Relaxed structures from a DFT study of these cases:
- As in place of one Mo atom in the top plane of the Mo(111) surface
- As in place of one Mo atom 0.7 Å below the Mo(111) surface
- As in place of one Mo atom 2.5 Å below the Mo(111) surface
- As in place of one Mo atom 5.2 Å below the Mo(111) surface

They can include metastable forms, forms that only their symmetry keeps from distorting, and reference structures, such as a clean host or a free molecule. Many lattices were held, and may come from another functional. Learned potentials proposed many of the starting structures, and made any amorphous part.

A slab (1 As and 35 Mo atoms), relaxed in rev-vdW-DF2 with the first 9 atoms held:
36
Lattice="7.7127 0 0 -3.8564 6.6794 0 0 0 23.5" pbc="T T F"
Mo 2.571 0 5.5
Mo -1.286 2.227 5.5
Mo 2.571 4.453 5.5
Mo 5.142 0 6.409
Mo 1.286 2.227 6.409
Mo -2.571 4.453 6.409
Mo 0 0 7.318
Mo 3.856 2.227 7.318
Mo 0 4.453 7.318
Mo 2.572 0.001 8.075
Mo 6.426 2.226 8.075
Mo 2.572 4.452 8.075
Mo 5.142 0 9.06
Mo 1.285 2.227 9.06
Mo -2.571 4.453 9.06
Mo 0 0 9.957
Mo 3.856 2.227 9.955
Mo 0 4.453 9.957
Mo -1.283 2.227 10.907
Mo 2.57 4.455 10.907
Mo -1.287 6.678 10.907
Mo 1.265 2.227 11.811
Mo -2.561 4.47 11.81
Mo 1.295 6.662 11.81
Mo 0 0 12.723
Mo 3.856 2.227 12.653
Mo 0 4.453 12.724
Mo 2.593 0.039 13.651
Mo 6.383 2.226 13.651
Mo 2.593 4.415 13.651
Mo 1.268 2.227 14.437
Mo -2.562 4.468 14.437
Mo 1.294 6.664 14.437
Mo 0 0 15.164
Mo 0 4.453 15.165
As 3.856 2.226 15.291

A slab (1 As and 35 Mo atoms), relaxed in rev-vdW-DF2 with the first 9 atoms held:
36
Lattice="7.7127 0 0 -3.8564 6.6794 0 0 0 23.5" pbc="T T F"
Mo 2.571 0 5.5
Mo -1.286 2.227 5.5
Mo 2.571 4.453 5.5
Mo 5.142 0 6.409
Mo 1.286 2.227 6.409
Mo -2.571 4.453 6.409
Mo 0 0 7.318
Mo 3.856 2.227 7.318
Mo 0 4.453 7.318
Mo 2.573 0 8.074
Mo 6.426 2.225 8.074
Mo 2.57 4.454 8.074
Mo 1.286 2.226 9.049
Mo -2.571 4.453 9.049
Mo 5.142 0 9.064
Mo 0.005 0 9.951
Mo 3.854 2.231 9.951
Mo -0.003 4.448 9.951
Mo 2.57 0 10.893
Mo -1.285 2.227 10.893
Mo 2.571 4.452 10.893
Mo 5.142 0 11.792
Mo 1.285 2.226 11.796
Mo -2.571 4.453 11.796
Mo 0.002 0 12.664
Mo 3.855 2.228 12.664
Mo -0.001 4.451 12.664
Mo 2.606 0 13.688
Mo 6.409 2.195 13.688
Mo 2.553 4.485 13.688
Mo 1.285 2.226 14.418
Mo -2.571 4.453 14.418
As 5.139 0.002 14.66
Mo 0.068 0 15.107
Mo 3.821 2.288 15.109
Mo -0.035 4.393 15.108

A slab (1 As and 35 Mo atoms), relaxed in rev-vdW-DF2 with the first 9 atoms held:
36
Lattice="7.7127 0 0 -3.8564 6.6794 0 0 0 23.5" pbc="T T F"
Mo 2.571 0 5.5
Mo -1.286 2.227 5.5
Mo 2.571 4.453 5.5
Mo 5.142 0 6.409
Mo 1.286 2.227 6.409
Mo -2.571 4.453 6.409
Mo 0 0 7.318
Mo 3.856 2.227 7.318
Mo 0 4.453 7.318
Mo 2.57 0.001 8.073
Mo 6.427 2.226 8.073
Mo 2.572 4.453 8.073
Mo 5.148 0.011 9.058
Mo 1.292 2.215 9.058
Mo 5.129 4.453 9.058
Mo 0 4.453 9.933
Mo 0 0 9.959
Mo 3.856 2.226 9.959
Mo -1.283 2.23 10.907
Mo 2.567 4.453 10.907
Mo -1.283 6.676 10.907
Mo 5.159 0.03 11.79
Mo 1.303 2.197 11.79
Mo 5.108 4.453 11.79
As 0 4.453 12.59
Mo 0 0 12.708
Mo 3.856 2.227 12.708
Mo -1.283 2.231 13.714
Mo 2.566 4.453 13.714
Mo -1.283 6.675 13.714
Mo 5.164 0.038 14.421
Mo 1.307 2.189 14.421
Mo 5.099 4.453 14.421
Mo 0 4.453 15.072
Mo 0.001 0 15.167
Mo 3.856 2.227 15.167

A slab (1 As and 35 Mo atoms), relaxed in rev-vdW-DF2 with the first 9 atoms held:
36
Lattice="7.7127 0 0 -3.8564 6.6794 0 0 0 23.5" pbc="T T F"
Mo 2.571 0 5.5
Mo -1.286 2.227 5.5
Mo 2.571 4.453 5.5
Mo 5.142 0 6.409
Mo 1.286 2.227 6.409
Mo -2.571 4.453 6.409
Mo 0 0 7.318
Mo 3.856 2.227 7.318
Mo 0 4.453 7.318
Mo -1.26 2.226 8.059
Mo 2.558 4.475 8.059
Mo -1.298 6.658 8.059
Mo 5.136 0.009 9.02
Mo 1.296 2.226 9.02
Mo 5.136 4.443 9.02
Mo 0 0 9.954
As 3.856 2.227 9.982
Mo 0 4.453 9.954
Mo -1.262 2.226 10.87
Mo 2.559 4.474 10.87
Mo -1.297 6.659 10.87
Mo 1.281 2.226 11.801
Mo -2.569 4.457 11.802
Mo 1.288 6.675 11.801
Mo 0 0 12.698
Mo 3.856 2.226 12.713
Mo 0 4.453 12.698
Mo 2.572 0.002 13.663
Mo 6.425 2.226 13.663
Mo 2.572 4.451 13.663
Mo 1.282 2.226 14.417
Mo -2.569 4.456 14.417
Mo 1.287 6.677 14.417
Mo 0 0 15.151
Mo 3.856 2.226 15.163
Mo 0 4.453 15.152
